Relaxed structures from a DFT study of RuO4 adsorbed on Al-terminated RuAl(100)

They can include metastable forms and reference structures, such as a clean host or a free molecule. Learned potentials proposed many of the starting structures, and made any amorphous part.

A slab (Al48O4Ru37), relaxed in rev-vdW-DF2 with the first 48 atoms held:
89
Lattice="10.7907 0 0 -4.1503 9.9606 0 0 0 22.5" pbc="T T F"
Al 0 0 6
Al 4.15 0.83 6
Al 8.3 1.66 6
Al 1.66 2.49 6
Al 5.81 3.32 6
Al -0.83 4.15 6
Al 3.32 4.98 6
Al 7.471 5.81 6
Al 0.83 6.64 6
Al 4.98 7.471 6
Al -1.66 8.3 6
Al 2.49 9.131 6
Ru 2.075 0.415 7.496
Ru 6.225 1.245 7.496
Ru -0.415 2.075 7.496
Ru 3.735 2.905 7.496
Ru 7.886 3.735 7.496
Ru 1.245 4.565 7.496
Ru 5.395 5.395 7.496
Ru -1.245 6.225 7.496
Ru 2.905 7.056 7.496
Ru 7.055 7.886 7.496
Ru 0.415 8.716 7.496
Ru 4.565 9.546 7.496
Al 0 0 8.993
Al 4.15 0.83 8.993
Al 8.3 1.66 8.993
Al 1.66 2.49 8.993
Al 5.81 3.32 8.993
Al -0.83 4.15 8.993
Al 3.32 4.98 8.993
Al 7.471 5.81 8.993
Al 0.83 6.64 8.993
Al 4.98 7.471 8.993
Al -1.66 8.3 8.993
Al 2.49 9.131 8.993
Ru 2.075 0.415 10.489
Ru 6.225 1.245 10.489
Ru -0.415 2.075 10.489
Ru 3.735 2.905 10.489
Ru 7.886 3.735 10.489
Ru 1.245 4.565 10.489
Ru 5.395 5.395 10.489
Ru -1.245 6.225 10.489
Ru 2.905 7.056 10.489
Ru 7.055 7.886 10.489
Ru 0.415 8.716 10.489
Ru 4.565 9.546 10.489
Al 4.115 0.854 11.916
Al 2.525 9.107 11.916
Al 0 0 11.95
Al 8.242 1.664 12.007
Al 1.591 2.536 11.962
Al 5.836 3.268 12.007
Al -0.868 4.176 12.018
Al 3.32 4.98 11.95
Al 7.509 5.785 12.018
Al 0.804 6.693 12.007
Al 5.049 7.424 11.962
Al -1.602 8.297 12.007
Ru 2.046 0.463 13.428
Ru 3.68 2.914 13.428
Ru 2.96 7.046 13.428
Ru 4.595 9.498 13.428
Ru 6.1 1.057 13.505
Ru 0.54 8.904 13.505
Ru -0.529 2.063 13.553
Ru 1.212 4.675 13.553
Ru 5.428 5.285 13.553
Ru 7.17 7.897 13.553
Ru 7.814 3.628 13.703
Ru -1.174 6.332 13.704
Al 1.517 2.586 14.708
Al 5.123 7.375 14.708
Al 0 0 14.759
Al -0.865 4.173 14.835
Al 3.32 4.98 14.759
Al 7.506 5.787 14.835
Al 8.135 1.449 15.007
Al 5.679 3.086 15.007
Al 0.961 6.875 15.007
Al -1.494 8.512 15.007
Al 3.634 1.174 15.24
Al 3.007 8.786 15.24
Ru 5.396 0 16.157
O 7.475 0.325 16.291
O 4.896 2.045 16.291
O 1.745 7.917 16.291
O -0.834 9.636 16.291

A slab (Al48O4Ru37), relaxed in rev-vdW-DF2 with the first 48 atoms held:
89
Lattice="10.7907 0 0 -4.1503 9.9606 0 0 0 22.5" pbc="T T F"
Al 0 0 6
Al 4.15 0.83 6
Al 8.3 1.66 6
Al 1.66 2.49 6
Al 5.81 3.32 6
Al -0.83 4.15 6
Al 3.32 4.98 6
Al 7.471 5.81 6
Al 0.83 6.64 6
Al 4.98 7.471 6
Al -1.66 8.3 6
Al 2.49 9.131 6
Ru 2.075 0.415 7.496
Ru 6.225 1.245 7.496
Ru -0.415 2.075 7.496
Ru 3.735 2.905 7.496
Ru 7.886 3.735 7.496
Ru 1.245 4.565 7.496
Ru 5.395 5.395 7.496
Ru -1.245 6.225 7.496
Ru 2.905 7.056 7.496
Ru 7.055 7.886 7.496
Ru 0.415 8.716 7.496
Ru 4.565 9.546 7.496
Al 0 0 8.993
Al 4.15 0.83 8.993
Al 8.3 1.66 8.993
Al 1.66 2.49 8.993
Al 5.81 3.32 8.993
Al -0.83 4.15 8.993
Al 3.32 4.98 8.993
Al 7.471 5.81 8.993
Al 0.83 6.64 8.993
Al 4.98 7.471 8.993
Al -1.66 8.3 8.993
Al 2.49 9.131 8.993
Ru 2.075 0.415 10.489
Ru 6.225 1.245 10.489
Ru -0.415 2.075 10.489
Ru 3.735 2.905 10.489
Ru 7.886 3.735 10.489
Ru 1.245 4.565 10.489
Ru 5.395 5.395 10.489
Ru -1.245 6.225 10.489
Ru 2.905 7.056 10.489
Ru 7.055 7.886 10.489
Ru 0.415 8.716 10.489
Ru 4.565 9.546 10.489
Al 0.018 0.01 11.963
Al 4.145 0.828 11.958
Al 8.305 1.662 11.957
Al 1.641 2.48 11.963
Al 5.81 3.325 11.957
Al -0.825 4.152 11.961
Al 3.323 5.002 11.963
Al 7.471 5.815 11.961
Al 0.83 6.635 11.961
Al 4.978 7.449 11.962
Al -1.664 8.299 11.961
Al 2.49 9.126 11.958
Ru 3.762 2.888 13.423
Ru 7.863 3.7 13.432
Ru 0.438 8.75 13.433
Ru 4.539 9.563 13.422
Ru 6.226 1.245 13.503
Ru 1.257 4.557 13.511
Ru 7.043 7.893 13.511
Ru 2.129 0.429 13.578
Ru -0.47 2.061 13.578
Ru 5.404 5.341 13.577
Ru -1.245 6.226 13.57
Ru 2.897 7.112 13.578
Al 1.647 2.502 14.762
Al -0.828 4.146 14.769
Al 3.304 4.988 14.761
Al 7.466 5.81 14.769
Al 0.835 6.64 14.769
Al 4.996 7.463 14.762
Al -1.662 8.306 14.769
Al -4.138 9.947 14.762
Al 4.077 0.824 15.069
Al 8.374 1.666 15.071
Al 5.788 3.391 15.068
Al 2.513 9.061 15.07
O 7.929 0.109 16.106
O 4.519 2.384 16.101
O 7.363 2.953 16.087
O 0.936 9.497 16.086
Ru 6.224 1.245 16.154
